Relaxed structures: Pnma SrHfO3(010) on Amm2 BaTiO3(100)

1 cell of SrHfO3(010) on 2 of BaTiO3(100), with [001] along [010]; the film is strained by −1.6% and −1.7% in the plane and +1.1% along its normal. The learned potential PET-MAD placed the film on the substrate, for up to three pairs of terminations. DFT then relaxed up to 6 Å on each side of the interface, with the rest of the substrate held and the rest of the film rigid, and the same atoms of each slab alone.

The interface (10 Ba, 10 Hf, 60 O, 10 Sr and 10 Ti atoms), relaxed in r2SCAN+rVV10:
100
Lattice="-4.0028 4.0134 0 -4.024 -4.0134 0 0 0 51.84" pbc="T T F"
O -5.97 -1.949 6.696
O -1.956 -1.949 6.696
Ba -8.022 -0.003 6.743
Ba -4.009 -0.003 6.743
O -3.953 -1.967 8.602
O -5.979 0.068 8.602
O -1.966 0.068 8.602
Ti -6.043 1.973 8.588
O -3.942 2.046 8.602
Ti -2.029 1.973 8.588
O -5.971 -1.951 10.63
O -1.958 -1.951 10.63
Ba -8.021 0.003 10.639
Ba -4.007 0.003 10.639
O -3.937 -1.958 12.601
Ti -2.053 -2.048 12.601
O -5.971 0.081 12.601
O -1.958 0.081 12.601
Ti -2.043 1.965 12.601
O -3.927 2.055 12.601
Ba -4.019 -4.008 14.586
O -5.97 -1.952 14.586
O -1.957 -1.952 14.586
Ba -4.008 0.005 14.586
O -3.937 -1.958 16.572
Ti -2.053 -2.048 16.572
O -5.971 0.081 16.572
O -1.958 0.081 16.572
Ti -2.043 1.965 16.572
O -3.927 2.055 16.572
Ba -4.019 -4.008 18.558
O -5.97 -1.952 18.558
O -1.957 -1.952 18.558
Ba -4.008 0.005 18.558
Ti -2.067 -2.056 20.546
O -3.93 -1.956 20.535
O -1.956 0.089 20.535
Ti -2.051 1.953 20.545
O -5.968 0.091 20.555
O -3.916 2.058 20.555
Ba -4.027 -4.009 22.524
O -5.942 -1.971 22.526
O -1.976 -1.922 22.525
Ba -4.01 -0.003 22.524
O -5.985 0.084 24.47
Ti -6.058 1.941 24.523
O -3.925 2.041 24.472
Ti -2.07 1.966 24.522
O -3.923 -1.948 24.612
O -1.947 0.095 24.613
O -6.057 -1.772 26.427
Sr -4.045 -0.014 26.38
O -5.785 1.971 26.427
Sr -4.017 3.985 26.382
O -3.965 -2.391 28.295
O -2.393 0.056 28.288
Hf -5.954 -1.965 28.5
Hf -1.971 -1.933 28.5
O -5.581 0.053 28.693
O -3.955 2.449 28.688
Sr -7.851 0.139 30.545
Sr -3.874 0.174 30.543
O -2.24 -1.763 30.556
O -1.769 1.771 30.556
O -5.634 0.053 32.334
O -3.955 2.398 32.348
Hf -5.972 -1.952 32.618
Hf -1.958 -1.953 32.617
O -3.965 -2.285 32.886
O -2.282 0.057 32.903
O -6.168 -1.628 34.678
Sr -4.048 -0.068 34.678
Sr -0.07 -0.03 34.677
O -5.659 1.853 34.677
O -3.965 -2.288 36.468
O -2.282 0.056 36.453
Hf -5.971 -1.953 36.737
Hf -1.959 -1.952 36.736
O -5.634 0.052 37.022
O -3.955 2.394 37.008
O -2.261 -1.745 38.797
Sr -7.846 0.141 38.797
Sr -3.869 0.178 38.797
O -1.751 1.737 38.798
O -5.634 0.053 40.573
O -3.955 2.398 40.588
Hf -5.964 -1.953 40.846
Hf -1.957 -1.945 40.846
O -3.965 -2.305 41.131
O -2.307 0.055 41.14
O -6.173 -1.657 42.91
O -5.668 1.847 42.91
Sr -4.002 -0.069 43.019
Sr -0.066 0.01 43.016
O -3.955 -2.128 44.682
O -2.119 0.058 44.677
Hf -6.022 -1.921 44.87
Hf -5.927 2.006 44.87
O -5.684 0.05 45.155
O -3.952 2.336 45.151

The strained slab of Pnma SrHfO3(010) alone (10 Hf, 30 O and 10 Sr atoms), relaxed in r2SCAN+rVV10:
50
Lattice="-4.0028 4.0134 0 -4.024 -4.0134 0 0 0 32" pbc="T T F"
O -6.085 -1.66 6.638
O -5.676 1.945 6.638
Sr -4.149 0.005 6.762
Sr -4.001 3.883 6.765
O -3.963 -2.398 8.48
O -2.4 0.06 8.472
Hf -5.966 -1.965 8.667
Hf -1.973 -1.944 8.667
O -5.54 0.059 8.909
O -3.951 2.49 8.905
O -5.792 -2.239 10.761
O -2.239 -1.759 10.76
Sr -7.852 0.154 10.778
Sr -3.862 0.177 10.776
O -5.63 0.058 12.538
O -3.952 2.403 12.553
Hf -5.969 -1.947 12.822
Hf -1.955 -1.948 12.822
O -3.962 -2.28 13.09
O -2.279 0.062 13.107
O -6.165 -1.622 14.882
Sr -4.045 -0.063 14.882
Sr -0.067 -0.025 14.881
O -5.656 1.858 14.882
O -3.962 -2.283 16.672
O -2.279 0.061 16.658
Hf -5.968 -1.947 16.942
Hf -1.956 -1.947 16.941
O -5.631 0.057 17.227
O -3.952 2.4 17.213
O -2.258 -1.739 19.001
Sr -7.843 0.146 19.002
Sr -3.866 0.183 19.002
O -1.748 1.742 19.002
O -5.63 0.058 20.778
O -3.952 2.403 20.793
Hf -5.961 -1.948 21.05
Hf -1.954 -1.94 21.051
O -3.962 -2.3 21.336
O -2.304 0.06 21.345
O -6.17 -1.651 23.114
O -5.665 1.852 23.114
Sr -3.999 -0.064 23.224
Sr -0.063 0.015 23.22
O -3.952 -2.123 24.887
O -2.116 0.064 24.881
Hf -6.019 -1.916 25.074
Hf -5.924 2.011 25.075
O -5.681 0.055 25.359
O -3.949 2.342 25.355

The interface (10 Ba, 10 Hf, 60 O, 10 Sr and 10 Ti atoms), relaxed in r2SCAN+rVV10:
100
Lattice="-4.0028 4.0134 0 -4.024 -4.0134 0 0 0 51.84" pbc="T T F"
O -3.867 -1.916 6.635
O -5.926 0.146 6.637
O -1.912 0.146 6.637
O -3.857 2.097 6.635
Ti -6.071 1.95 6.756
Ti -2.057 1.95 6.756
O -5.963 -1.945 8.635
Ba -8.018 0.006 8.553
Ba -4.005 0.006 8.553
O -5.952 2.068 8.635
Ti -2.073 -2.066 10.638
O -3.916 -1.949 10.622
O -5.96 0.1 10.622
O -1.947 0.1 10.622
Ti -2.062 1.947 10.638
O -3.906 2.064 10.622
Ba -4.019 -4.008 12.603
O -5.97 -1.952 12.603
O -1.957 -1.952 12.603
Ba -4.008 0.005 12.603
O -3.937 -1.958 14.588
Ti -2.053 -2.048 14.588
O -5.971 0.081 14.588
O -1.958 0.081 14.588
Ti -2.043 1.965 14.588
O -3.927 2.055 14.588
Ba -4.019 -4.008 16.574
O -5.97 -1.952 16.574
O -1.957 -1.952 16.574
Ba -4.008 0.005 16.574
O -3.937 -1.958 18.56
Ti -2.053 -2.048 18.56
O -5.971 0.081 18.56
O -1.958 0.081 18.56
Ti -2.043 1.965 18.56
O -3.927 2.055 18.56
Ba -4.022 -4.007 20.537
O -5.964 -1.954 20.541
O -1.96 -1.944 20.542
Ba -4.006 0.002 20.538
O -5.984 0.086 22.51
Ti -6.058 1.949 22.534
O -3.923 2.043 22.51
Ti -2.059 1.964 22.535
O -3.925 -1.944 22.551
O -1.945 0.095 22.551
Ba -4.019 -3.997 24.493
O -6.014 -1.902 24.509
Ba -3.996 0.006 24.494
O -5.911 2.019 24.509
O -3.968 -2.313 26.551
O -2.313 0.052 26.555
Hf -5.959 -1.962 26.663
Hf -1.97 -1.939 26.663
O -5.643 0.051 26.828
O -3.958 2.384 26.827
Sr -3.89 -3.88 28.7
O -5.824 -2.191 28.721
O -2.201 -1.808 28.721
Sr -3.883 0.137 28.704
O -5.583 0.048 30.546
O -3.961 2.444 30.535
Hf -5.99 -1.951 30.787
Hf -5.96 2.045 30.788
O -3.971 -2.321 31.03
O -2.324 0.05 31.025
O -6.188 -1.652 32.843
Sr -4.056 -0.076 32.843
Sr -0.08 -0.039 32.843
O -5.646 1.86 32.843
O -3.973 -2.288 34.619
O -2.299 0.053 34.634
Hf -5.98 -1.955 34.903
Hf -1.968 -1.955 34.903
O -5.643 0.051 35.171
O -3.965 2.387 35.188
O -5.774 -2.258 36.962
O -2.292 -1.758 36.963
Sr -7.859 0.14 36.963
Sr -3.884 0.175 36.962
O -3.964 2.387 38.739
O -5.64 0.051 38.753
Hf -5.981 -1.955 39.022
Hf -1.967 -1.956 39.023
O -3.973 -2.288 39.307
O -2.296 0.053 39.294
O -6.163 -1.657 41.076
Sr -4.067 -0.069 41.066
Sr -0.073 -0.046 41.068
O -5.666 1.882 41.076
O -3.977 -2.385 42.927
O -2.391 0.05 42.928
Hf -5.986 -1.941 43.179
Hf -5.956 2.055 43.179
O -5.535 0.049 43.373
O -3.966 2.503 43.378
Sr -3.918 -3.768 45.091
Sr -3.776 0.107 45.089
O -2.273 -1.838 45.203
O -1.84 1.756 45.204

The strained slab of Pnma SrHfO3(010) alone (10 Hf, 30 O and 10 Sr atoms), relaxed in r2SCAN+rVV10:
50
Lattice="-4.0028 4.0134 0 -4.024 -4.0134 0 0 0 32" pbc="T T F"
O -3.965 -2.191 6.616
O -2.195 0.058 6.625
Hf -5.919 -1.983 6.933
Hf -1.993 -1.897 6.933
O -5.825 0.051 7.133
O -3.961 2.206 7.132
Sr -7.853 0.093 8.784
Sr -3.924 0.179 8.788
O -5.746 -2.248 8.887
O -2.262 -1.727 8.887
O -3.956 2.399 10.648
O -5.632 0.057 10.659
Hf -5.981 -1.952 10.955
Hf -1.962 -1.956 10.956
O -3.967 -2.272 11.239
O -2.279 0.058 11.231
O -6.183 -1.644 12.997
Sr -4.051 -0.068 12.997
Sr -0.075 -0.03 12.997
O -5.642 1.868 12.998
O -3.968 -2.28 14.773
O -2.294 0.061 14.788
Hf -5.976 -1.947 15.057
Hf -1.963 -1.947 15.057
O -5.638 0.059 15.326
O -3.96 2.395 15.342
O -5.769 -2.25 17.117
O -2.287 -1.75 17.117
Sr -7.854 0.148 17.117
Sr -3.879 0.183 17.116
O -5.635 0.059 18.907
O -3.959 2.395 18.893
Hf -5.976 -1.947 19.176
Hf -1.962 -1.947 19.177
O -2.291 0.061 19.448
O -3.968 -2.28 19.462
O -6.158 -1.649 21.23
Sr -4.062 -0.06 21.22
Sr -0.068 -0.038 21.223
O -5.662 1.89 21.23
O -3.972 -2.377 23.082
O -2.386 0.058 23.082
Hf -5.981 -1.933 23.334
Hf -5.951 2.063 23.334
O -5.53 0.057 23.528
O -3.961 2.511 23.533
Sr -3.913 -3.76 25.245
Sr -3.771 0.116 25.243
O -2.268 -1.83 25.357
O -1.835 1.764 25.358

The interface (10 Ba, 10 Hf, 60 O, 10 Sr and 10 Ti atoms), relaxed in r2SCAN+rVV10:
100
Lattice="-4.0028 4.0134 0 -4.024 -4.0134 0 0 0 51.84" pbc="T T F"
O -5.97 -1.949 6.594
O -1.956 -1.949 6.594
Ba -8.022 -0.003 6.641
Ba -4.009 -0.003 6.641
O -3.953 -1.967 8.5
O -5.979 0.068 8.5
O -1.966 0.068 8.5
Ti -6.043 1.973 8.486
O -3.942 2.046 8.5
Ti -2.029 1.973 8.486
O -5.971 -1.951 10.528
O -1.958 -1.951 10.528
Ba -8.021 0.003 10.537
Ba -4.007 0.003 10.537
O -3.937 -1.958 12.498
Ti -2.053 -2.048 12.498
O -5.971 0.081 12.498
O -1.958 0.081 12.498
Ti -2.043 1.965 12.498
O -3.927 2.055 12.498
Ba -4.019 -4.008 14.484
O -5.97 -1.952 14.484
O -1.957 -1.952 14.484
Ba -4.008 0.005 14.484
O -3.937 -1.958 16.47
Ti -2.053 -2.048 16.47
O -5.971 0.081 16.47
O -1.958 0.081 16.47
Ti -2.043 1.965 16.47
O -3.927 2.055 16.47
Ba -4.019 -4.008 18.456
O -5.97 -1.952 18.456
O -1.957 -1.952 18.456
Ba -4.008 0.005 18.456
O -3.926 -1.954 20.45
O -5.966 0.096 20.433
O -1.952 0.095 20.433
Ti -6.066 1.949 20.436
Ti -2.053 1.948 20.433
O -3.917 2.059 20.45
O -5.975 -1.931 22.417
O -1.964 -1.931 22.426
Ba -8.005 -0.013 22.456
Ba -3.993 -0.014 22.458
O -5.984 0.141 24.285
O -1.975 0.134 24.291
Ti -5.983 1.885 24.373
Ti -1.972 1.882 24.36
O -3.978 -1.918 24.548
O -3.978 2.114 24.541
O -5.989 -1.81 26.317
O -1.974 -1.848 26.406
Hf -3.998 -1.713 26.712
Hf -3.961 2.296 26.713
O -3.922 0.256 26.984
O -3.973 -3.753 27.124
O -4.298 -1.664 28.781
Sr -5.952 0.297 28.767
Sr -1.963 0.362 28.75
O -3.831 2.153 28.781
O -2.018 -1.337 30.56
O -7.585 0.267 30.676
Hf -4.018 -1.763 30.843
Hf -4.03 2.29 30.843
O -4.387 0.268 31.052
O -2.007 1.886 31.067
O -3.708 -1.93 32.901
Sr -6.12 0.147 32.9
Sr -2.144 0.184 32.9
O -4.228 2.584 32.9
O -4.363 0.276 34.691
O -2.014 1.948 34.676
Hf -4.032 -1.732 34.96
Hf -4.021 2.281 34.96
O -2.026 -1.404 35.245
O -7.707 0.274 35.229
O -4.356 -1.535 37.02
Sr -5.948 0.397 37.019
Sr -1.897 0.363 37.02
O -3.814 1.978 37.02
O -2.026 -1.403 38.796
O -7.704 0.273 38.81
Hf -4.031 -1.733 39.08
Hf -4.021 2.281 39.079
O -4.36 0.276 39.351
O -2.013 1.948 39.365
O -3.728 -1.909 41.133
Sr -6.131 0.154 41.123
Sr -2.137 0.177 41.126
O -4.203 2.579 41.133
O -4.455 0.273 42.985
O -2.017 1.851 42.985
Hf -4.017 -1.735 43.236
Hf -4.026 2.295 43.237
O -2.027 -1.288 43.436
O -7.599 0.272 43.431
Sr -5.84 0.33 45.146
Sr -1.958 0.468 45.148
O -4.338 -1.616 45.26
O -3.904 1.979 45.261
